Relaxed structures: Li3LuBr6

One point defect at a time was put into Li3LuBr6: Li vacancy (site 3 of 3); Br vacancy (site 2 of 3). The perfect cell has 30 atoms. Its lattice was held, and the atoms relaxed.

Li3LuBr6 (C2), relaxed in r2SCAN+D4:
{"group": "C2", "cell": {"a": 6.804, "b": 11.735, "c": 6.782, "beta": 109.71}, "sites": [["Br", "4c", 0.2385, 0.5056, 0.2504], ["Br", "4c", 0.2486, 0.1664, 0.2406], ["Br", "4c", 0.2496, 0.8403, 0.2371], ["Li", "2a", 0, 0.0029, 0], ["Li", "2a", 0, 0.3423, 0], ["Li", "2b", 0, 0.5101, 0.5], ["Lu", "2a", 0, 0.6727, 0]]}

A neutral Li vacancy (site 3 of 3) in Li3LuBr6 (C2), 30-atom cell, relaxed in r2SCAN:
{"group": "C2", "cell": {"a": 13.086, "b": 11.798, "c": 11.195, "beta": 115.24}, "sites": [["Br", "4c", 0.003, 0.6684, 0.7462], ["Br", "4c", 0.004, 0.9924, 0.7445], ["Br", "4c", 0.0048, 0.3284, 0.7492], ["Br", "4c", 0.1617, 0.4948, 0.5873], ["Br", "4c", 0.1618, 0.8272, 0.5745], ["Br", "4c", 0.1641, 0.1655, 0.5883], ["Br", "4c", 0.1728, 0.8271, 0.0914], ["Br", "4c", 0.1751, 0.1637, 0.0831], ["Br", "4c", 0.1752, 0.4955, 0.0821], ["Li", "2b", 0, 0.3283, 0.5], ["Li", "2b", 0, 0.9923, 0.5], ["Li", "4c", 0.1641, 0.4921, 0.8382], ["Li", "4c", 0.1682, 0.8224, 0.3327], ["Li", "4c", 0.1729, 0.8311, 0.8335], ["Lu", "2b", 0, 0.6603, 0.5], ["Lu", "4c", 0.1632, 0.1614, 0.8352]]}

A neutral Li vacancy (site 3 of 3) in Li3LuBr6 (C2), 30-atom cell, relaxed in PBEsol:
{"group": "C2", "cell": {"a": 12.937, "b": 11.635, "c": 11.039, "beta": 115.31}, "sites": [["Br", "4c", 0.0028, 0.3253, 0.2442], ["Br", "4c", 0.0029, 0.0014, 0.2479], ["Br", "4c", 0.0044, 0.6628, 0.2483], ["Br", "4c", 0.163, 0.1614, 0.0756], ["Br", "4c", 0.163, 0.8276, 0.0878], ["Br", "4c", 0.1645, 0.4981, 0.0867], ["Br", "4c", 0.1709, 0.1612, 0.59], ["Br", "4c", 0.1739, 0.8279, 0.5819], ["Br", "4c", 0.1747, 0.4972, 0.5847], ["Li", "2a", 0, 0.3255, 0], ["Li", "2a", 0, 0.6613, 0], ["Li", "4c", 0.1657, 0.8257, 0.3385], ["Li", "4c", 0.1685, 0.1556, 0.833], ["Li", "4c", 0.1715, 0.1646, 0.334], ["Lu", "2a", 0, 0.9938, 0], ["Lu", "4c", 0.1637, 0.4949, 0.3355]]}

A neutral Li vacancy (site 3 of 3) in Li3LuBr6 (C2), 30-atom cell, relaxed in r2SCAN+D4:
{"group": "C2", "cell": {"a": 12.963, "b": 11.735, "c": 11.11, "beta": 115.17}, "sites": [["Br", "4c", 0.0025, 0.6677, 0.7474], ["Br", "4c", 0.0026, 0.992, 0.7449], ["Br", "4c", 0.0032, 0.3289, 0.7491], ["Br", "4c", 0.163, 0.4943, 0.5873], ["Br", "4c", 0.163, 0.8277, 0.5757], ["Br", "4c", 0.1644, 0.165, 0.5876], ["Br", "4c", 0.1717, 0.8277, 0.0896], ["Br", "4c", 0.1734, 0.4955, 0.0823], ["Br", "4c", 0.1738, 0.1632, 0.0847], ["Li", "2b", 0, 0.3281, 0.5], ["Li", "2b", 0, 0.9927, 0.5], ["Li", "4c", 0.1639, 0.4923, 0.8383], ["Li", "4c", 0.1681, 0.8234, 0.3322], ["Li", "4c", 0.1734, 0.831, 0.8334], ["Lu", "2b", 0, 0.6603, 0.5], ["Lu", "4c", 0.1631, 0.1614, 0.8359]]}

A neutral Br vacancy (site 2 of 3) in Li3LuBr6 (C2), 30-atom cell, spin-polarized, relaxed in r2SCAN:
29
Lattice="1.1266 -5.899 6.4451 1.1266 5.899 6.4451 -9.1531 0 6.4464" pbc="T T T"
Br 0.126 0.097 4.823
Br -0.044 -3.938 4.909
Br -3.465 -1.889 4.945
Br -3.473 1.927 4.938
Li -5.788 -1.893 6.402
Li 1.117 -1.806 6.433
Li -2.182 0.029 6.354
Lu -2.305 -3.865 6.456
Br -1.126 -1.868 7.94
Br -8.035 1.866 7.972
Br -1.109 1.993 7.984
Br -1.261 -5.835 8.052
Br -4.791 -0.015 8.065
Li -3.436 -5.78 9.666
Li -6.844 0.243 9.732
Li -0.028 0.158 9.669
Br -5.665 -5.85 11.28
Br -2.227 0.071 11.294
Br -5.782 -1.91 11.413
Br 1.063 -1.887 11.353
Br -5.72 1.96 11.363
Lu -4.622 -3.899 12.911
Li -1.181 -1.858 12.894
Li -4.606 0.013 12.921
Lu -7.978 2.133 12.922
Br -3.451 -1.926 14.414
Br -3.444 1.947 14.442
Br -6.962 0.14 14.515
Li -6.871 -0.022 19.24

A neutral Br vacancy (site 2 of 3) in Li3LuBr6 (C2), 30-atom cell, spin-polarized, relaxed in PBEsol:
29
Lattice="1.1139 -5.8176 6.3716 1.1139 5.8176 6.3716 -9.0172 0 6.3673" pbc="T T T"
Br -0.019 -3.876 4.844
Br 0.104 0.086 4.763
Br -3.418 -1.854 4.875
Br -3.397 1.915 4.858
Li -5.701 -1.864 6.339
Li -2.207 0.032 6.334
Lu -2.266 -3.811 6.381
Li 1.107 -1.794 6.368
Br -1.101 -1.838 7.87
Br -7.915 1.852 7.887
Br -1.098 1.975 7.908
Br -1.215 -5.763 7.964
Br -4.671 -0.008 7.964
Li -3.387 -5.701 9.554
Li -6.75 0.185 9.595
Li -0.018 0.154 9.561
Br -5.584 -5.776 11.143
Br 1.053 -1.856 11.213
Br -2.197 0.064 11.153
Br -5.626 1.929 11.207
Br -5.695 -1.871 11.254
Lu -4.54 -3.838 12.749
Li -1.155 -1.828 12.744
Li -4.526 0.022 12.754
Lu -7.864 2.079 12.754
Br -3.385 -1.88 14.253
Br -3.404 1.93 14.281
Br -6.84 0.128 14.351
Li -6.772 -0.017 19.049

A neutral Br vacancy (site 2 of 3) in Li3LuBr6 (C2), 30-atom cell, spin-polarized, relaxed in r2SCAN+D4:
29
Lattice="1.1172 -5.8676 6.3843 1.1172 5.8676 6.3843 -9.0894 0 6.3878" pbc="T T T"
Br -0.033 -3.905 4.849
Br 0.108 0.092 4.776
Br -3.442 -1.873 4.881
Br -3.439 1.93 4.872
Li -5.749 -1.887 6.35
Li -2.187 0.036 6.313
Lu -2.288 -3.842 6.396
Li 1.106 -1.803 6.375
Br -1.122 -1.855 7.891
Br -7.982 1.866 7.915
Br -1.111 1.993 7.928
Br -1.234 -5.81 7.982
Br -4.732 -0.013 7.993
Li -3.418 -5.77 9.576
Li -0.028 0.14 9.578
Li -6.801 0.206 9.643
Br -5.641 -5.826 11.169
Br 1.055 -1.874 11.228
Br -2.228 0.067 11.18
Br -5.676 1.958 11.24
Br -5.745 -1.896 11.278
Lu -4.59 -3.875 12.785
Li -1.175 -1.854 12.77
Li -4.574 0.022 12.792
Lu -7.921 2.125 12.807
Br -3.429 -1.907 14.294
Br -3.431 1.947 14.321
Br -6.899 0.132 14.388
Li -6.834 -0.019 19.077
